Relaxed structures: GaAs0.5625P0.4375/Al0.375Ga0.625As0.6875P0.3125 on GaP(110)

Each layer is strained to the substrate's lattice, and an alloy is one quasirandom cell.

Bulk GaAs0.5625P0.4375, strained in its (110) plane (9 As, 16 Ga and 7 P atoms), relaxed in r2SCAN+rVV10:
32
Lattice="7.6863 0 0 0 10.87 0 0 0 7.9558" pbc="T T T"
Ga 7.636 0.013 0.943
Ga 3.846 5.499 0.939
Ga 7.683 5.509 0.946
As 1.915 4.074 0.971
As 5.771 4.069 0.975
As 1.913 9.484 0.975
P 5.773 9.484 0.972
Ga 3.893 10.847 0.986
As 3.859 1.321 2.999
As 7.671 1.318 2.997
Ga 1.919 2.731 2.984
Ga 5.768 2.779 3.038
As 3.859 6.799 2.997
As 7.672 6.798 2.997
Ga 1.915 8.203 3.037
Ga 5.773 8.249 2.983
As 1.916 4.075 4.994
P 5.773 4.077 4.997
Ga 3.893 5.452 5.027
Ga 7.638 5.463 5.019
P 1.913 9.488 4.997
P 5.772 9.485 4.992
Ga 3.845 10.799 4.983
Ga 7.683 10.836 5.022
As 3.857 1.323 6.947
P 7.669 1.32 6.946
Ga 5.807 2.721 6.91
P 3.858 6.807 6.946
P 7.672 6.808 6.946
Ga 1.922 8.121 6.912
Ga 1.876 2.672 6.959
Ga 5.765 8.167 6.957

Bulk Al0.375Ga0.625As0.6875P0.3125, strained in its (110) plane (6 Al, 11 As, 10 Ga and 5 P atoms), relaxed in r2SCAN+rVV10:
32
Lattice="7.6863 0 0 0 10.87 0 0 0 8.0468" pbc="T T T"
Ga 3.798 0.062 1.008
As 1.925 4.003 1.013
As 5.76 4.02 1.014
Al 0.006 5.434 1.006
Al 3.836 5.436 1.009
P 1.929 9.535 1.013
As 5.758 9.531 1.013
Al 0.045 0.035 1.053
P 0.013 1.344 3.022
P 3.828 1.338 3.018
Ga 5.757 2.652 3.016
As 0.015 6.775 3.019
As 3.827 6.77 3.016
Ga 1.931 8.226 2.973
Ga 5.755 8.177 3.022
Al 1.926 2.698 3.064
Ga 3.842 0.092 5.028
Ga 7.685 0.055 4.984
P 1.93 4.023 5.021
As 5.762 4.028 5.023
Al 0.053 5.414 5.029
Ga 3.798 5.42 5.021
As 1.93 9.526 5.023
As 5.754 9.526 5.022
As 0.017 1.333 7.039
P 3.827 1.336 7.041
Al 1.964 2.735 6.993
Ga 5.721 2.684 7.043
As 0.015 6.775 7.04
As 3.828 6.775 7.039
Ga 5.763 8.188 7.036
Ga 1.923 8.236 7.086

A superlattice of the two layers (12 Al, 40 As, 52 Ga and 24 P atoms), relaxed in r2SCAN:
128
Lattice="7.6863 0 0 0 10.87 0 0 0 32.0051" pbc="T T T"
Ga 3.885 0.04 0.909
Ga 7.64 -0.001 0.979
As 1.931 4.043 0.979
As 5.754 4.047 1.015
Ga 0.001 5.456 0.993
Ga 3.841 5.479 1.021
As 1.931 9.511 0.998
P 5.752 9.514 0.983
As 3.861 1.31 2.987
As 7.667 1.312 3.028
Ga 1.921 2.712 2.997
As 3.86 6.807 3.042
As 7.666 6.804 3.004
Ga 5.764 8.262 2.991
Ga 5.763 2.768 3.075
Ga 1.919 8.205 3.052
As 1.913 4.076 4.998
P 5.774 4.08 5.022
Ga 7.639 5.471 5.034
P 1.909 9.483 5.017
P 5.774 9.482 5.008
Ga 3.844 10.79 4.98
Ga 7.682 10.833 5.049
Ga 3.892 5.45 5.059
Ga 5.805 2.718 6.931
Ga 1.922 8.123 6.936
As 3.855 1.318 6.951
P 7.67 1.322 6.968
Ga 1.877 2.675 6.967
P 3.856 6.807 6.974
P 7.672 6.808 6.966
Ga 5.764 8.166 6.973
Ga 7.637 0.015 8.921
As 1.915 4.069 8.942
Ga 3.845 5.495 8.916
Ga 7.682 5.504 8.917
P 5.773 9.489 8.937
As 5.769 4.065 8.952
As 1.912 9.484 8.96
Ga 3.891 10.85 8.961
Ga 5.771 8.25 10.942
As 3.861 1.32 10.985
As 7.668 1.317 10.979
Ga 1.918 2.726 10.956
Ga 5.768 2.783 11.021
As 3.859 6.799 10.969
As 7.668 6.795 10.968
Ga 1.913 8.197 11.024
P 5.772 9.484 12.946
As 1.916 4.077 12.959
P 5.771 4.08 12.981
Ga 3.886 5.457 12.998
Ga 7.644 5.467 12.996
P 1.912 9.486 12.984
Ga 3.843 10.796 12.975
Ga 7.684 10.832 13.003
P 7.682 1.31 14.93
Ga 1.878 2.673 14.919
Ga 5.806 2.697 14.879
P 0 6.813 14.927
P 3.842 6.811 14.92
Ga 5.762 8.149 14.888
Ga 1.922 8.169 14.935
As 3.845 1.308 14.954
Al 3.841 5.459 16.842
Al 0.042 0.049 16.926
As 1.912 4.039 16.918
As 5.773 4.044 16.887
Al 0.001 5.483 16.867
P 1.91 9.509 16.902
As 5.778 9.504 16.916
Ga 3.803 0 16.999
P 3.827 1.348 18.941
P 0.016 1.352 18.9
Ga 5.761 2.664 18.894
As 0.018 6.762 18.92
As 3.824 6.76 18.886
Ga 1.923 8.218 18.869
Ga 5.762 8.159 18.927
Al 1.923 2.715 18.961
Ga 0 0.058 20.864
Ga 3.843 0.099 20.941
P 1.933 4.021 20.926
As 5.762 4.028 20.911
Al 0.056 5.405 20.927
Ga 3.799 5.421 20.904
As 1.933 9.529 20.912
As 5.753 9.528 20.917
As 0.018 1.331 22.926
P 3.829 1.34 22.948
Al 1.964 2.733 22.895
Ga 5.724 2.685 22.932
As 0.016 6.774 22.932
As 3.829 6.776 22.925
Ga 5.766 8.189 22.933
Ga 1.922 8.235 22.973
Ga 3.801 0.058 24.949
As 5.762 4.025 24.948
Al 0.007 5.438 24.946
Al 3.837 5.44 24.946
P 1.929 9.535 24.944
Al 0.045 0.034 24.987
As 1.925 4.008 24.957
As 5.76 9.526 24.964
P 3.828 1.341 26.948
Ga 5.759 2.65 26.946
Ga 1.931 8.23 26.903
P 0.016 1.345 26.953
Al 1.926 2.701 27.005
As 0.019 6.776 26.96
As 3.825 6.77 26.959
Ga 5.756 8.173 26.98
Ga 3.847 0.095 28.949
Ga 7.681 0.061 28.919
As 1.929 9.531 28.948
P 1.931 4.02 28.967
As 5.766 4.025 28.951
Al 0.05 5.406 28.964
Ga 3.806 5.413 28.966
As 5.756 9.525 28.985
Al 1.969 2.735 30.943
P 3.842 1.348 30.95
As 0.005 1.351 30.971
Ga 5.721 2.711 30.989
As 3.845 6.774 30.98
As 7.681 6.77 30.97
Ga 1.919 8.188 30.974
Ga 5.765 8.21 31.027
